Relaxed structures: F-43m GaN(111)B on P63mc ZnO(0001)A

4 cells of GaN(111)B on 4 of ZnO(0001)A, with [10-1] along [11-20]; the film is strained by +1.7% and +1.7% in the plane and −0.6% along its normal. The learned potential PET-MAD placed the film on the substrate, for up to three pairs of terminations. DFT then relaxed up to 6 Å on each side of the interface, with the rest of the substrate held and the rest of the film rigid, and the same atoms of each slab alone.

The interface (36 Ga, 36 N, 36 O and 36 Zn atoms), relaxed in r2SCAN+rVV10:
144
Lattice="6.4641 0 0 -3.232 5.5981 0 0 0 60.48" pbc="T T F"
Zn -1.612 2.805 7.612
O 4.848 1.049 8.445
O -0.094 3.686 8.447
O 3.323 3.683 8.449
O 1.618 0.936 8.528
Zn 1.617 4.669 8.85
Zn 0.112 1.801 9.221
Zn 3.119 1.805 9.219
Zn -1.618 4.797 9.224
O 1.617 4.664 10.924
O -0.005 1.868 11.165
O 3.227 1.868 11.166
O -1.617 4.663 11.167
Zn 4.846 0.889 11.714
Zn 0.038 3.752 11.716
Zn 3.193 3.752 11.716
Zn 1.614 0.933 11.758
O 1.616 0.933 13.701
O 4.848 0.933 13.701
O 0 3.732 13.701
O 3.232 3.732 13.701
Zn 0 1.866 14.326
Zn 3.232 1.866 14.326
Zn -1.616 4.665 14.326
Zn 1.616 4.665 14.326
O 0 1.866 16.302
O 3.232 1.866 16.302
O -1.616 4.665 16.302
O 1.616 4.665 16.302
Zn 1.616 0.933 16.927
Zn 4.848 0.933 16.927
Zn 0 3.732 16.927
Zn 3.232 3.732 16.927
O 1.616 0.933 18.903
O 4.848 0.933 18.903
O 0 3.732 18.903
O 3.232 3.732 18.903
Zn 0 1.866 19.528
Zn 3.232 1.866 19.528
Zn -1.616 4.665 19.528
Zn 1.616 4.665 19.528
O 0 1.866 21.503
O 3.232 1.866 21.503
O -1.616 4.665 21.503
O 1.616 4.665 21.503
Zn 1.616 0.933 22.129
Zn 4.848 0.933 22.129
Zn 0 3.732 22.129
Zn 3.232 3.732 22.129
O 1.616 0.933 24.104
O 4.848 0.933 24.104
O 0 3.732 24.104
O 3.232 3.732 24.104
Zn 0 1.866 24.73
Zn 3.232 1.866 24.73
Zn -1.616 4.665 24.73
Zn 1.616 4.665 24.73
O -0.008 1.871 26.701
O 3.239 1.871 26.701
O -1.617 4.656 26.701
O 1.615 4.665 26.691
Zn 1.615 0.933 27.321
Zn 4.848 0.929 27.323
Zn 0.003 3.735 27.322
Zn 3.228 3.735 27.323
O 4.847 0.841 29.302
O 1.615 0.934 29.257
O 0.08 3.78 29.302
O 3.151 3.78 29.302
Zn 0.027 1.851 30.025
Zn 3.203 1.851 30.025
Zn -1.617 4.698 30.025
Ga 1.615 4.666 30.002
N 1.615 4.666 31.903
N 0.001 1.866 31.971
N 3.23 1.866 31.971
N -1.617 4.668 31.971
Ga 1.615 0.934 32.574
Ga 4.848 0.952 32.562
Ga -0.016 3.725 32.562
Ga 3.246 3.725 32.562
N 1.615 0.934 34.529
N 4.848 0.928 34.514
N 0.005 3.736 34.514
N 3.226 3.736 34.514
Ga 0.001 0.001 35.136
Ga 3.231 0.001 35.136
Ga -1.617 2.8 35.132
Ga 1.615 2.799 35.136
N 0 0.001 37.085
N 3.232 0.001 37.085
N -1.616 2.799 37.085
N 1.616 2.799 37.085
Ga 0 1.867 37.715
Ga 3.232 1.867 37.715
Ga -1.616 4.666 37.715
Ga 1.616 4.666 37.715
N -0.001 1.867 39.666
N 3.232 1.867 39.666
N -1.617 4.666 39.666
N 1.616 4.666 39.666
Ga 1.616 0.934 40.296
Ga 4.848 0.934 40.296
Ga 0 3.733 40.296
Ga 3.232 3.733 40.296
N 1.616 0.933 42.247
N 4.848 0.933 42.247
N -0.001 3.732 42.247
N 3.232 3.732 42.247
Ga 0 0.001 42.876
Ga 3.232 0.001 42.876
Ga -1.616 2.8 42.876
Ga 1.616 2.8 42.876
N 0 0.001 44.828
N 3.232 0.001 44.828
N -1.616 2.799 44.828
N 1.616 2.799 44.828
Ga 0 1.867 45.457
Ga 3.232 1.867 45.457
Ga -1.616 4.666 45.457
Ga 1.616 4.666 45.457
N -0.001 1.867 47.409
N 3.232 1.867 47.409
N -1.617 4.666 47.409
N 1.616 4.666 47.409
Ga 1.616 0.934 48.038
Ga 4.848 0.934 48.038
Ga 0 3.733 48.038
Ga 3.232 3.733 48.038
N 1.616 0.932 49.991
N 4.849 0.931 49.992
N 0.001 3.731 49.963
N 3.233 3.731 49.991
Ga -3.231 5.597 50.544
Ga 3.233 0.014 50.643
Ga 1.629 2.791 50.642
Ga 4.838 2.792 50.643
N -1.605 2.804 52.583
N 1.599 2.808 52.581
N -3.23 5.596 52.618
N 0.001 5.582 52.582
Ga -0.001 1.926 52.873
Ga -1.559 4.631 52.872
Ga 1.564 4.635 52.87

The strained slab of F-43m GaN(111)B alone (36 Ga and 36 N atoms), relaxed in r2SCAN+rVV10:
72
Lattice="6.4641 0 0 -3.232 5.5981 0 0 0 36" pbc="T T F"
Ga 1.616 4.686 6.609
N 1.614 4.666 8.519
N 0 1.865 8.653
N 3.229 1.865 8.654
N -1.618 4.667 8.653
Ga 1.614 0.933 9.034
Ga 4.846 0.969 9.09
Ga -0.032 3.715 9.086
Ga 3.26 3.715 9.087
N 1.615 0.932 11.091
N 4.847 0.927 11.091
N 0.004 3.734 11.089
N 3.226 3.734 11.09
Ga 0.002 0 11.669
Ga 3.228 0 11.669
Ga 1.615 2.795 11.669
Ga 4.847 2.798 11.673
N 1.616 2.796 13.633
N 4.848 2.796 13.633
N 0 5.596 13.633
N 3.232 5.596 13.633
Ga 0 1.864 14.263
Ga 3.232 1.864 14.263
Ga -1.616 4.663 14.263
Ga 1.616 4.663 14.263
N 0 1.863 16.214
N 3.232 1.863 16.214
N -1.616 4.663 16.214
N 1.616 4.663 16.214
Ga 1.616 0.931 16.844
Ga 4.848 0.931 16.844
Ga 0 3.73 16.844
Ga 3.232 3.73 16.844
N 1.616 0.93 18.795
N 4.848 0.93 18.795
N 0 3.729 18.795
N 3.232 3.729 18.795
Ga 1.616 2.797 19.424
Ga 4.848 2.797 19.424
Ga 0 5.596 19.424
Ga 3.232 5.596 19.424
N 1.616 2.796 21.376
N 4.848 2.796 21.376
N 0 5.596 21.376
N 3.232 5.596 21.376
Ga 0 1.864 22.005
Ga 3.232 1.864 22.005
Ga -1.616 4.663 22.005
Ga 1.616 4.663 22.005
N 0 1.863 23.957
N 3.232 1.863 23.957
N -1.616 4.663 23.957
N 1.616 4.663 23.957
Ga 1.616 0.931 24.586
Ga 4.848 0.931 24.586
Ga 0 3.73 24.586
Ga 3.232 3.73 24.586
N 1.616 0.929 26.539
N 4.849 0.928 26.54
N 0.001 3.728 26.511
N 3.233 3.728 26.54
Ga 3.233 5.594 27.092
Ga 3.233 0.011 27.191
Ga 1.629 2.788 27.19
Ga 4.838 2.789 27.191
N -1.605 2.801 29.131
N 1.599 2.805 29.129
N 0.001 5.579 29.131
N -3.23 5.593 29.167
Ga -0.001 1.923 29.422
Ga -1.559 4.628 29.42
Ga 1.564 4.632 29.419

The interface (36 Ga, 36 N, 36 O and 36 Zn atoms), relaxed in r2SCAN+rVV10:
144
Lattice="6.4641 0 0 -3.232 5.5981 0 0 0 60.48" pbc="T T F"
O 1.612 0.902 7.339
O -0.032 3.749 7.344
O 3.259 3.75 7.342
Zn -1.618 4.667 7.848
Zn 0.236 2.005 7.92
Zn 2.99 2.005 7.917
Zn 1.613 4.393 7.91
O -0.012 1.861 9.86
O 3.242 1.861 9.856
O -1.617 4.666 9.897
O 1.615 4.678 9.853
Zn 1.615 0.912 10.496
Zn 4.846 0.931 10.499
Zn -0.019 3.743 10.495
Zn 3.249 3.742 10.494
O 1.616 0.933 12.466
O 4.848 0.933 12.466
O 0 3.732 12.466
O 3.232 3.732 12.466
Zn 0 1.866 13.091
Zn 3.232 1.866 13.091
Zn -1.616 4.665 13.091
Zn 1.616 4.665 13.091
O 0 1.866 15.066
O 3.232 1.866 15.066
O -1.616 4.665 15.066
O 1.616 4.665 15.066
Zn 1.616 0.933 15.692
Zn 4.848 0.933 15.692
Zn 0 3.732 15.692
Zn 3.232 3.732 15.692
O 1.616 0.933 17.667
O 4.848 0.933 17.667
O 0 3.732 17.667
O 3.232 3.732 17.667
Zn 0 1.866 18.293
Zn 3.232 1.866 18.293
Zn -1.616 4.665 18.293
Zn 1.616 4.665 18.293
O 0 1.866 20.268
O 3.232 1.866 20.268
O -1.616 4.665 20.268
O 1.616 4.665 20.268
Zn 1.616 0.933 20.894
Zn 4.848 0.933 20.894
Zn 0 3.732 20.894
Zn 3.232 3.732 20.894
O 1.616 0.933 22.869
O 4.848 0.933 22.869
O 0 3.732 22.869
O 3.232 3.732 22.869
Zn 0 1.866 23.495
Zn 3.232 1.866 23.495
Zn -1.616 4.665 23.495
Zn 1.616 4.665 23.495
O 0 1.865 25.469
O 3.232 1.862 25.462
O -1.614 4.665 25.462
O 1.613 4.665 25.462
Zn 1.619 0.93 26.092
Zn 4.844 0.93 26.092
Zn 0 3.735 26.092
Zn 3.232 3.731 26.084
O 3.232 3.729 28.039
O 1.614 0.931 28.067
O 4.849 0.931 28.067
O 0 3.728 28.067
Zn 0 1.863 28.624
Zn 3.232 1.876 28.729
Zn -1.627 4.656 28.729
Zn 1.626 4.656 28.729
N 3.232 1.871 30.726
N -1.624 4.657 30.726
N 1.624 4.657 30.727
O 0 1.862 30.752
Ga 1.673 0.896 31.32
Ga 4.791 0.896 31.32
Ga 3.232 3.728 31.317
Ga 0 3.794 31.32
N 1.609 0.933 33.268
N 4.855 0.933 33.269
N 0 3.72 33.268
N 3.232 3.728 33.285
Ga 1.62 2.797 33.89
Ga 4.844 2.797 33.89
Ga 0 5.594 33.893
Ga 3.232 5.589 33.89
N 1.616 2.795 35.841
N 4.848 2.795 35.841
N 0 5.594 35.841
N 3.232 5.594 35.841
Ga 0 1.862 36.47
Ga 3.232 1.862 36.47
Ga -1.615 4.661 36.47
Ga 1.616 4.661 36.47
N 0 1.862 38.421
N 3.232 1.862 38.421
N -1.616 4.661 38.421
N 1.616 4.661 38.421
Ga 1.616 0.929 39.051
Ga 4.849 0.929 39.051
Ga 0.001 3.728 39.051
Ga 3.232 3.728 39.051
N 1.616 0.929 41.002
N 4.848 0.929 41.002
N 0 3.728 41.002
N 3.232 3.728 41.002
Ga 1.616 2.795 41.632
Ga 4.849 2.795 41.632
Ga 0 5.594 41.632
Ga 3.232 5.594 41.632
N 1.616 2.795 43.583
N 4.848 2.795 43.583
N 0 5.594 43.583
N 3.232 5.594 43.583
Ga 0 1.862 44.213
Ga 3.232 1.862 44.213
Ga -1.615 4.661 44.213
Ga 1.616 4.661 44.213
N 0 1.862 46.164
N 3.232 1.862 46.164
N -1.616 4.661 46.164
N 1.616 4.661 46.164
Ga 1.616 0.929 46.793
Ga 4.849 0.929 46.793
Ga 0.001 3.728 46.793
Ga 3.232 3.728 46.793
N 4.85 0.927 48.728
N 3.204 3.709 48.749
N 1.612 0.959 48.751
N 0.024 3.711 48.756
Ga 4.848 2.789 49.314
Ga 0.001 5.595 49.316
Ga 3.229 5.593 49.308
Ga 1.615 2.793 49.533
N -1.623 2.842 51.245
N -3.201 5.572 51.231
N -0.046 5.566 51.249
Ga -1.629 4.663 51.554
N 1.618 2.79 51.666
Ga -0.176 1.757 52.086
Ga 3.41 1.76 52.082
Ga 1.618 4.859 52.093
N 4.856 0.93 53.14

The strained slab of F-43m GaN(111)B alone (36 Ga and 36 N atoms), relaxed in r2SCAN+rVV10:
72
Lattice="6.4641 0 0 -3.232 5.5981 0 0 0 35.84" pbc="T T F"
N 3.233 1.892 6.749
N -1.643 4.642 6.75
N 1.645 4.642 6.749
Ga 1.853 0.79 7.302
Ga 4.614 0.79 7.302
Ga 3.233 3.725 7.254
Ga 0.001 3.997 7.301
N 1.59 0.942 9.244
N 4.875 0.941 9.244
N 0.001 3.695 9.244
N 3.233 3.725 9.28
Ga 1.634 2.803 9.858
Ga 4.831 2.802 9.858
Ga 0.001 5.591 9.877
Ga 3.233 5.571 9.858
N 1.617 2.792 11.817
N 4.849 2.792 11.817
N 0.001 5.59 11.817
N 3.233 5.59 11.817
Ga 0.001 1.859 12.446
Ga 3.233 1.859 12.446
Ga -1.615 4.658 12.446
Ga 1.617 4.658 12.446
N 0.001 1.859 14.398
N 3.233 1.859 14.398
N -1.615 4.657 14.398
N 1.617 4.657 14.398
Ga 1.617 0.925 15.027
Ga 4.849 0.925 15.027
Ga 0.001 3.725 15.027
Ga 3.233 3.725 15.027
N 1.617 0.925 16.978
N 4.849 0.925 16.978
N 0.001 3.724 16.978
N 3.233 3.724 16.978
Ga 1.617 2.792 17.608
Ga 4.849 2.792 17.608
Ga 0.001 5.591 17.608
Ga 3.233 5.591 17.608
N 1.617 2.792 19.559
N 4.849 2.792 19.559
N 0.001 5.59 19.559
N 3.233 5.59 19.559
Ga 0.001 1.859 20.189
Ga 3.233 1.859 20.189
Ga -1.615 4.658 20.189
Ga 1.617 4.658 20.189
N 0.001 1.859 22.14
N 3.233 1.859 22.14
N -1.615 4.657 22.14
N 1.617 4.657 22.14
Ga 1.617 0.925 22.769
Ga 4.849 0.925 22.769
Ga 0.001 3.725 22.769
Ga 3.233 3.725 22.769
N 4.851 0.923 24.704
N 1.613 0.955 24.727
N 0.025 3.707 24.732
N 3.205 3.706 24.726
Ga 4.849 2.786 25.29
Ga 0.002 5.591 25.292
Ga 3.229 5.589 25.284
Ga 1.616 2.79 25.509
N -1.622 2.838 27.221
N -3.2 5.569 27.207
N -0.045 5.562 27.225
Ga -1.628 4.66 27.53
N 1.619 2.787 27.642
Ga -0.175 1.753 28.062
Ga 3.411 1.756 28.058
Ga 1.619 4.855 28.069
N 4.856 0.926 29.116
